Relaxed crystal structures

FeCuGa (P4/nmm), relaxed in r2SCAN:
{"group": "P4/nmm", "origin": 2, "cell": {"a": 2.982, "c": 8.38}, "sites": [["Fe", "2c", 0.25, 0.25, 0.074], ["Cu", "2c", 0.25, 0.25, 0.416], ["Ga", "2c", 0.25, 0.25, 0.7538]]}

Cu4MnTe4 (P-3m1), relaxed in r2SCAN:
{"group": "P-3m1", "cell": {"a": 4.026, "c": 14.707}, "sites": [["Mn", "1a", 0, 0, 0], ["Te", "2d", "1/3", "2/3", 0.1153], ["Cu", "2d", "1/3", "2/3", 0.2986], ["Cu", "2d", "1/3", "2/3", 0.7937], ["Te", "2d", "1/3", "2/3", 0.6235]]}
